Relaxed structures from a DFT study of gaseous Nb(NtBu); name: (tert-butylimido)niobium

They can include metastable forms and fragments. An ion may have rearranged or come apart. Learned potentials proposed many of the starting structures.

The neutral form of Nb(NtBu) (4 C, 9 H, 1 N and 1 Nb atoms, quartet), relaxed in ωB97X-D3(BJ):
15
pbc="F F F"
Nb 1.294 -2.927 0.952
C -0.091 0.759 1.282
C 0.061 -0.138 0.045
C -1.31 -0.392 -0.598
C 1.011 0.513 -0.97
N 0.622 -1.407 0.458
H -0.517 1.738 1.006
H 0.889 0.924 1.756
H -0.755 0.283 2.019
H -1.77 0.555 -0.927
H -1.985 -0.878 0.122
H -1.205 -1.052 -1.473
H 1.138 -0.139 -1.847
H 2.001 0.676 -0.516
H 0.616 1.485 -1.309

The cation of Nb(NtBu) (4 C, 9 H, 1 N and 1 Nb atoms, charge +1, triplet), relaxed in ωB97X-D3(BJ):
15
pbc="F F F"
Nb -0.068 -3.247 0.634
C 0.752 0.064 -1.293
C -0.003 -0.135 0.027
C -1.454 0.347 -0.086
C 0.722 0.55 1.19
N -0.033 -1.576 0.308
H 1.784 -0.31 -1.216
H 0.244 -0.454 -2.12
H 0.794 1.137 -1.536
H -1.999 0.174 0.855
H -1.469 1.426 -0.297
H -1.978 -0.17 -0.904
H 1.754 0.179 1.285
H 0.192 0.38 2.14
H 0.763 1.635 1.012

The anion of Nb(NtBu) (4 C, 9 H, 1 N and 1 Nb atoms, charge -1, triplet), relaxed in ωB97X-D3(BJ):
15
pbc="F F F"
Nb 2.804 1.817 0.448
C 0.481 -1.407 0.118
C 0.143 0.092 0.023
C -0.884 0.457 1.11
C -0.449 0.397 -1.365
N 1.336 0.864 0.214
H -0.416 -2.037 -0.024
H 1.228 -1.669 -0.648
H 0.92 -1.627 1.104
H -1.118 1.532 1.056
H -1.821 -0.12 0.997
H -0.459 0.255 2.106
H -1.373 -0.181 -1.551
H -0.679 1.472 -1.444
H 0.288 0.153 -2.146
